Relaxed structures: amorphous La30Y28Zr23Sr19 oxynitride with 29% N

A learned potential made each cell by melting and quenching, and DFT then relaxed it at 0 K.

A cell of the glass, with its volume free (La13N17O40Sr8Y12Zr10), relaxed in r2SCAN+rVV10:
100
Lattice="11.8858 0 0 0 11.8858 0 0 0 11.8858" pbc="T T T"
O 10.505 1.546 0.033
Zr 5.042 4.482 0.092
N 2.788 9.618 0.149
Y 9.084 7.362 0.216
Y 8.134 1.757 0.331
N 6.99 5.607 0.25
N 3.344 3.332 0.641
Sr 10.703 3.895 0.589
O 3.855 6.134 0.567
O 6.166 2.802 0.828
La 0.724 8.591 1.01
Zr 2.084 4.916 1.18
O 5.231 11.518 1.189
Zr 10.568 11.615 1.163
N 8.551 11.663 1.291
O 7.714 8.547 1.647
Zr 3.481 10.424 1.883
O 8.897 2.918 2.011
O 10.767 9.69 1.958
O 9.687 6.303 2.074
Sr 5.587 7.205 2.055
O 0.587 3.894 2.309
O 1.27 6.622 2.27
La 5.024 2.026 2.72
Y 7.87 4.688 2.806
O 11.34 0.53 2.853
La 6.916 10.761 2.895
N 1.814 9.587 3.016
O 3.19 0.311 3.052
O 4.716 9.357 3.144
La 1.432 1.944 3.344
Zr 8.752 7.89 3.479
La 11.37 5.633 3.624
O 3.327 3.238 3.762
O 4.149 6.245 3.839
Y 2.387 7.519 3.975
Y 11.536 10.165 3.994
La 9.288 1.724 4.068
N 7.545 6.493 4.103
N 6.156 3.628 4.222
O 6.936 0.75 4.256
O 9.666 4.173 4.255
O 7.695 9.333 4.413
N 10.676 7.989 4.6
Y 3.106 10.59 4.849
Zr 4.461 4.459 4.952
O 10.01 11.448 5.09
Sr 5.644 7.774 5.328
O 1.201 5.937 5.38
O 0.903 2.072 5.606
O 1.042 10.83 5.72
N 2.941 8.586 5.974
Y 5.826 1.463 6.124
Sr 8.258 4.612 6.233
O 9.865 2.403 6.416
Sr 8.23 10.418 6.437
N 4.057 11.789 6.458
Zr 10.795 7.545 6.613
La 11.215 0.438 6.801
N 4.193 3.001 6.765
La 11.786 3.844 6.788
N 4.691 5.777 6.767
Y 2.516 6.511 7.023
O 6.334 9.08 7.106
O 10.357 5.691 7.226
La 2.588 1.4 7.309
Zr 1.646 9.627 7.423
O 6.917 2.922 7.464
O 6.699 0.063 7.585
O 9.458 8.622 7.608
N 0.481 8.002 7.91
Zr 5.376 4.259 7.984
Y 5.094 10.428 8.039
O 1.532 5.098 8.398
O 0.368 2.465 8.62
O 7.216 5.43 8.59
N 0.667 11.103 8.571
Sr 7.363 7.834 8.746
N 9.75 0.026 8.815
Y 7.963 1.373 8.775
O 3.077 9.603 8.926
La 10.598 9.666 9.483
La 11.668 6.157 9.687
O 2.813 1.061 9.871
Y 11.316 0.99 9.977
La 2.326 3.524 10.004
N 4.844 4.072 10.011
O 5.72 9.285 9.973
Y 2.023 10.974 10.343
O 8.532 2.95 10.353
Zr 7.802 4.787 10.384
O 6.945 0.595 10.586
Sr 3.877 7.953 10.586
O 8.597 8.881 10.576
O 9.574 5.632 10.709
O 11.177 7.899 11.126
Sr 4.772 1.318 11.239
N 0.98 4.923 11.384
O 11.806 11.033 11.377
La 7.089 10.343 11.471

A cell of the glass, with its volume free (La12N16O40Sr8Y12Zr10), relaxed in r2SCAN+rVV10:
98
Lattice="11.8486 0 0 0 11.8486 0 0 0 11.8486" pbc="T T T"
La 0.258 3.634 0.046
O 5.344 5.765 0.035
O 1.4 9.734 0.121
O 9.718 3.616 0.511
O 7.462 9.983 0.592
Zr 3.257 8.929 0.73
O 10.285 11.184 0.665
O 2.47 3.609 0.837
La 5.744 11.602 0.783
O 10.362 7.531 1.085
Y 9.67 1.478 1.178
O 2.923 7.056 1.3
O 7.506 1.028 1.421
O 0.159 1.674 1.558
Y 0.545 11.212 1.661
N 2.88 0.087 1.776
La 9.008 5.452 1.957
La 0.588 6.898 2.039
O 7.6 7.456 1.965
La 9.3 9.395 2.026
N 4.7 9.694 1.979
Zr 2.662 2.085 2.204
Sr 4.674 5.202 2.161
O 11.539 4.592 2.502
O 1.914 9.405 2.885
N 4.515 2.571 2.994
O 7.155 4.461 3.156
Y 6.202 8.759 3.301
O 11.026 10.569 3.283
La 6.917 2.209 3.389
Zr 3.388 10.647 3.385
N 9.663 1.866 3.617
Zr 11.525 2.951 3.65
O 10.241 6.647 3.773
N 1.717 2.298 4.043
O 5.533 6.853 3.983
O 1.252 6.698 4.274
N 8.154 9.705 4.27
Y 9.636 11.68 4.777
Sr 3.422 7.324 4.932
N 4.706 9.849 4.936
Zr 3.949 2.933 5.013
Sr 0.487 9.471 4.95
Y 6.265 5.154 5.103
Zr 11.575 5.885 5.211
Y 8.893 7.627 5.198
O 2.305 11.226 5.211
O 3.961 4.911 5.321
N 11.283 3.819 5.542
N 5.996 2.876 5.553
O 8.149 5.688 5.942
Y 1.262 1.172 5.951
Sr 8.888 3.29 6.114
O 11.324 11.554 6.185
N 10.967 7.61 6.399
La 6.773 10.305 6.354
O 2.187 8.664 6.607
O 3.104 2.212 6.725
Zr 3.463 10.397 6.699
N 8.481 0.214 6.838
O 1.012 5.487 7.01
O 8.029 8.458 7.04
O 5.032 11.675 7.398
Zr 1.072 7.388 7.738
La 6.204 1.923 7.846
Sr 3.384 4.682 7.806
O 4.896 9.151 7.813
O 0.527 1.873 7.876
La 9.96 9.308 7.911
Zr 0.008 3.901 8.028
Y 10.387 0.828 8.066
O 10.065 2.954 8.099
Sr 7.917 6.316 8.294
N 2.607 11.001 8.678
N 7.42 3.652 8.761
N 5.494 6.124 8.786
N 2.536 6.835 8.991
Sr 2.602 1.72 9.124
Zr 4.333 7.692 9.09
O 11.827 8.355 9.155
O 4.558 3.092 9.314
O 10.746 5.075 9.349
Y 4.723 10.73 9.423
O 10.867 10.972 9.355
O 1.405 3.804 9.549
O 8.836 8.656 9.931
Y 0.957 10.159 9.894
Y 9.157 3.556 10.047
Y 5.96 4.481 10.184
O 6.269 0.013 10.394
O 9.534 1.413 10.529
La 10.492 6.96 10.707
La 8.699 11.088 10.702
N 4.491 8.891 10.869
O 8.27 5.813 10.959
Sr 2.805 5.532 11.142
La 6.835 7.66 11.632
O 0.497 5.885 11.815

A cell of the glass, with its volume free (La13N16O40Sr8Y11Zr10), relaxed in r2SCAN+rVV10:
98
Lattice="11.5942 0 0 0 11.5942 0 0 0 11.5942" pbc="T T T"
N 6.919 1.823 0.008
O 0.119 6.347 0.201
N 5.583 7.648 0.208
N 5.76 10.752 0.312
Zr 4.341 6.086 0.374
O 10.007 3.167 0.523
N 2.536 4.017 0.564
O 1.303 0.984 0.872
N 5.763 4.563 1.153
N 4.093 1.498 1.272
La 1.618 7.972 1.423
Sr 9.919 7.939 1.776
Y 5.8 9.162 1.842
Zr 6.183 0.758 1.891
Sr 10.708 0.828 1.875
O 9.124 5.639 1.899
La 0.571 4.52 1.952
O 3.403 9.556 2.006
Y 2.701 0.066 2.198
La 8.203 3.219 2.247
O 3.336 6.405 2.168
O 7.949 9.133 2.257
Y 4.201 3.54 2.433
N 8.186 0.759 2.481
Sr 6.9 6.45 2.479
O 0.109 9.397 2.789
O 0.025 6.62 3.211
O 5.736 10.824 3.374
O 10.449 3.295 3.459
N 5.812 2.169 3.557
O 2.09 4.331 3.658
O 7.482 4.734 3.964
O 5.157 7.724 3.98
La 8.439 10.745 4.022
Y 3.336 6.202 4.339
Y 3.757 9.477 4.261
O 10.644 0.503 4.387
La 9.657 5.574 4.431
N 2.838 0.174 4.507
Zr 0.193 8.265 4.518
O 4.62 4.497 4.689
O 8.202 7.406 4.983
Y 5.164 0.496 5.101
Zr 6.382 3.426 5.126
N 2.129 8.206 5.084
Zr 10.302 2.313 5.236
Sr 2.531 2.752 5.262
N 8.328 2.525 5.649
O 10.783 9.693 5.58
Y 0.81 11.248 5.682
O 10.832 7.012 5.859
Y 6.229 7.078 5.87
O 7.062 11.106 6.242
O 10.777 4.081 6.26
O 4.57 9.959 6.275
O 0.572 1.701 6.427
O 4.016 6.555 6.568
N 5.42 2.165 6.661
O 6.684 5.132 6.832
Sr 0.896 5.66 6.84
La 9.348 8.469 7.035
Y 2.886 8.511 7.338
Y 7.633 1.297 7.368
O 2.348 3.774 7.481
O 7.009 8.412 7.529
O 1.794 10.598 7.59
La 4.575 4.446 7.748
La 8.869 4.528 7.803
Zr 5.853 10.045 7.817
La 3.092 1.106 8.113
Zr 0.077 2.765 8.246
N 9.726 2.046 8.409
O 1.473 7.299 8.415
O 9.28 6.658 8.564
O 4.716 8.527 8.737
O 11.299 4.62 9.045
O 10.032 9.62 9.102
O 4.428 11.067 9.109
O 7.085 11.37 9.101
N 1.398 1.862 9.546
Sr 6.735 6.924 9.586
La 11.372 7.901 9.838
N 4.438 2.289 9.947
Sr 0.197 11.278 9.949
N 7.778 4.156 9.977
Sr 1.89 5.201 10.007
O 4.823 5.253 9.997
Zr 5.651 0.594 10.455
Y 8.984 2.017 10.583
La 3.805 9.23 10.727
Zr 5.983 3.618 10.912
La 8.385 10.002 10.893
La 9.589 5.378 11.133
O 2.836 7.143 11.103
O 1.196 9.354 11.098
O 9.094 7.814 11.164
O 9.804 0.061 11.304
Zr 2.69 2.189 11.382

A cell of the glass, with its volume free (La13N17O40Sr8Y12Zr10), relaxed in r2SCAN+rVV10:
100
Lattice="11.7899 0 0 0 11.7899 0 0 0 11.7899" pbc="T T T"
Zr 1.598 5.937 0.183
N 9.886 2.113 0.418
O 3.339 7.109 0.371
O 8.502 5.235 0.451
O 2.381 10.41 0.497
O 3.721 1.168 0.639
O 5.515 3.451 0.69
N 6.346 11.758 0.776
Zr 11.583 3.143 0.899
N 9.15 10.638 0.878
N 0.743 1.339 1.085
O 2.464 4.212 1.166
La 8.049 7.428 1.183
Zr 10.605 0.325 1.397
Zr 5.521 1.669 1.664
O 0.847 6.643 1.875
Sr 4.818 5.853 1.984
O 0.107 10.409 1.998
La 1.911 8.674 2.165
La 2.255 0.208 2.334
Zr 7.825 11.449 2.254
Sr 8.701 3.624 2.36
O 7.283 1.685 2.708
N 11.396 3.885 2.855
O 9.569 7.326 2.929
O 6.38 7.503 2.866
N 9.742 0.526 3.239
Y 1.919 3.697 3.281
O 4.731 1.747 3.573
Y 11.322 6.215 3.579
O 3.559 7.447 3.585
O 3.832 4.664 3.85
La 10.311 9.76 3.852
O 3.176 10.392 3.873
La 5.297 9.206 4.002
N 7.311 10.511 4.003
O 0.494 8.294 4.116
O 1.884 1.734 4.342
O 7.278 4.456 4.353
Sr 7.924 6.835 4.655
La 11.33 1.423 4.824
O 1.323 5.318 4.831
La 7.636 1.048 5.046
Y 5.402 3.637 5.014
Zr 3.112 6.242 5.099
Y 3.919 0.572 5.253
N 11.713 11.119 5.471
O 9.166 8.744 5.637
O 10.16 5.796 5.676
Y 1.53 9.552 5.667
O 5.677 8.741 6.309
O 5.749 11.635 6.327
N 4.647 5.368 6.389
Y 0.048 4.574 6.517
O 2.894 7.714 6.501
O 6.901 2.649 6.591
O 8.827 0.025 6.653
Y 7.613 9.986 6.666
O 2.835 11.107 6.654
N 4.108 2.285 6.872
Sr 8.24 4.556 6.973
O 11.364 2.476 7.139
Y 10.158 7.604 7.181
O 7.46 6.899 7.393
Zr 5.415 6.987 7.413
O 2.05 4.02 7.478
N 0.183 8.863 7.49
La 1.978 1.38 7.679
La 10.766 10.877 7.718
Y 4.423 10.203 7.943
Zr 4.054 4.046 8.016
Y 6.023 1.355 8.165
O 9.083 9.322 8.292
N 11.69 5.789 8.357
La 1.615 7.599 8.661
O 5.527 5.48 8.998
N 4.48 8.093 9.039
N 6.3 10.814 9.12
O 8.877 4.441 9.276
Zr 1.174 4.243 9.406
O 3.064 11.412 9.369
O 4.956 2.897 9.543
Sr 10.115 2.302 9.557
Sr 7.336 8.341 9.59
O 7.677 1.859 9.658
N 1.726 2.291 9.858
N 2.875 5.163 10.059
O 11.295 11.538 10.058
Zr 4.461 6.649 10.447
La 10.186 5.951 10.453
La 7.032 4.08 10.612
La 7.945 11.637 10.695
Y 1.496 0.243 10.865
O 0.643 7.437 10.878
O 9.181 7.96 11.014
N 0.128 4.586 11.179
Sr 4.507 10.701 11.236
Y 3.487 3.03 11.294
Sr 11.043 9.381 11.414
O 6.167 6.743 11.462

A cell of the glass, with its volume free (La13N16O41Sr8Y13Zr9), relaxed in r2SCAN+rVV10:
100
Lattice="11.9738 0 0 0 11.9738 0 0 0 11.9738" pbc="T T T"
Y 1.296 1.071 0.211
Y 6.09 9.506 0.325
O 9.015 1.351 0.395
O 0.813 8.582 0.41
O 4.521 7.813 0.618
Sr 10.491 9.395 0.558
N 5.672 11.727 0.642
La 2.08 6.637 0.719
La 8.101 6.761 0.791
O 2.664 11.267 0.855
N 3.259 2.259 0.987
Zr 4.707 3.712 1.116
N 0.376 4.886 1.26
O 6.374 5.155 1.61
La 7.41 0.377 1.837
O 8.989 4.641 2.056
O 3.472 5.039 2.137
Y 4.012 0.45 2.224
N 6.783 8.601 2.359
Sr 1.563 9.856 2.447
La 10.422 1.343 2.47
N 0.711 1.564 2.496
O 9.705 11.052 2.467
N 5.871 2.582 2.611
Y 1.765 3.69 2.571
O 10.211 7.644 2.598
La 5.049 6.846 2.82
O 2.562 7.726 2.766
Y 10.859 5.568 2.924
Zr 7.348 4.177 3.255
O 8.458 2.22 3.548
Y 9.825 9.407 3.767
N 5.717 11.393 3.826
O 2.535 11.687 3.77
O 0.8 5.465 4.068
Zr 6.462 9.484 4.111
N 6.796 5.864 4.407
Zr 1.149 1.155 4.531
Y 6.291 1.433 4.687
O 1.964 2.963 4.74
La 2.367 6.886 4.845
O 4.779 8.662 4.794
O 11.124 1.571 4.894
O 9.988 4.819 4.895
O 8.232 9.264 5.138
Y 3.844 10.839 5.273
O 4.045 5.189 5.428
O 11.004 9.886 5.536
Y 9.351 2.731 5.55
O 7.037 3.45 5.569
O 2.114 9.225 5.562
Sr 8.812 6.856 5.782
N 4.416 1.367 5.942
O 7.991 0.951 6.195
Zr 3.596 3.233 6.2
Sr 0.244 4.461 6.156
Zr 6.039 5.143 6.214
N 1.36 0.083 6.451
Zr 0.73 10.192 6.587
La 9.108 11.022 6.901
O 1.409 6.528 7.201
O 10.37 3.336 7.442
O 4.103 10.481 7.445
O 2.073 3.024 7.545
O 7.406 5.876 7.531
N 5.01 3.723 7.684
Sr 3.327 8.217 7.788
La 6.667 1.996 7.92
La 3.143 0.678 8.069
O 9.942 7.175 8.142
N 7.505 9.999 8.113
Sr 11.949 1.741 8.249
O 1.076 9.54 8.466
O 10.288 0.073 8.583
O 4.618 6.416 8.681
Zr 5.697 10.558 8.728
La 9.326 4.901 8.76
La 0.115 7.369 8.932
Sr 2.569 4.956 9.037
N 5.356 0.55 9.155
O 7.66 3.482 9.437
La 7.82 8.04 9.38
Y 5.735 4.648 9.692
O 0.184 5.192 9.671
N 5.316 9.126 10.114
O 2.486 7.583 10.197
O 2.497 0.6 10.281
Zr 4.551 7.242 10.621
Y 10.23 0.431 10.734
O 6.593 6.405 10.743
O 11.612 2.151 10.816
La 1.794 10.08 10.893
O 9.453 5.236 11.118
Y 4.58 1.059 11.173
O 3.941 5.21 11.173
O 5.63 3.017 11.34
Y 11.368 4.256 11.414
N 8.269 8.776 11.56
N 11.827 11.301 11.644
Sr 7.944 3.436 11.913

A cell of the glass, with its volume free (La13N17O41Sr9Y12Zr10), relaxed in r2SCAN+rVV10:
102
Lattice="12.0189 0 0 0 12.0189 0 0 0 12.0189" pbc="T T T"
O 10.333 7.979 0.072
O 11.628 2.278 0.475
O 1.82 0.353 0.644
La 9.902 5.777 0.647
O 7.682 5.26 0.66
Y 2.166 8.029 0.723
Y 5.275 10.145 0.658
O 3.737 2.742 0.752
La 1.634 3.678 0.932
O 1.997 5.927 0.977
Sr 5.754 6.721 1.075
N 7.383 8.997 1.128
O 9.895 10.992 1.394
O 4.112 8.475 1.453
Zr 9.399 9.028 1.523
Sr 6.208 3.443 1.937
Sr 7.725 11.868 1.856
Y 3.188 0.997 2.295
O 11.235 4.874 2.335
La 10.591 2.615 2.438
O 8.278 2.111 2.495
N 4.802 11.304 2.492
O 1.63 8.465 2.756
O 4.889 5.297 2.96
O 1.745 2.686 3.186
Sr 1.416 6.121 3.337
N 9.63 8.375 3.361
O 4.762 2.167 3.457
Y 3.429 9.489 3.464
O 11.101 0.688 3.705
Sr 9.934 6.085 4.247
Y 7.545 8.458 4.239
O 2.485 12.011 4.206
O 7.88 11.382 4.348
La 5.654 0.33 4.394
O 5.249 8.308 4.355
Sr 10.376 10.524 4.499
N 7.415 6.136 4.607
Zr 5.236 6.22 4.682
Y 0.715 1.501 4.84
Sr 8.99 1.589 4.798
La 3.494 3.536 4.891
O 10.966 3.155 4.965
O 3.159 6.161 5.179
O 0.082 6.1 5.352
O 2.804 9.383 5.599
O 5.466 4.372 5.828
O 1.416 3.38 6.144
N 8.362 8.91 6.255
O 5.344 11.198 6.347
Y 2.967 11.57 6.329
O 3.736 1.705 6.441
O 7.632 2.796 6.361
Zr 11.703 4.392 6.376
Zr 7.423 4.933 6.356
O 9.615 5.03 6.543
La 1.577 7.494 6.554
La 4.796 8.854 6.809
N 9.881 0.189 6.863
O 1.095 0.512 6.855
La 7.788 11.047 6.926
N 6.008 6.814 6.963
Sr 5.578 2.532 7.68
Zr 7.683 7.821 7.794
La 9.302 2.15 7.914
O 0.869 9.229 8.084
O 11.356 3.348 8.188
O 0.237 5.991 8.218
O 3.485 10.504 8.233
La 2.032 2.414 8.26
La 11.649 11.421 8.332
N 7.527 5.126 8.539
N 3.365 7.406 8.501
O 7.003 0.752 8.673
N 3.74 4.262 8.703
Y 9.889 5.585 8.708
Zr 4.982 5.9 8.697
N 6.721 9.431 8.678
O 9.216 7.612 9.177
Y 5.266 11.254 9.406
Zr 2.524 9.155 9.468
Y 1.928 5.756 9.626
O 0.786 1.004 9.822
O 3.788 1.19 9.778
Sr 11.403 8.376 9.949
O 10.174 10.45 10.136
N 9.694 1.327 10.252
Y 11.298 2.97 10.452
O 1.001 10.475 10.516
Zr 7.655 1.115 10.551
O 1.477 3.806 10.561
O 1.569 7.663 10.649
Zr 7.369 4.684 10.668
N 9.794 4.664 10.683
N 5.44 5.536 10.718
La 8.188 9.477 10.674
Y 4.39 3.286 10.778
N 3.743 10.304 10.918
Zr 2.403 11.969 10.858
N 6.587 2.829 10.961
N 6.788 11.444 11.31
La 11.248 11.886 11.759
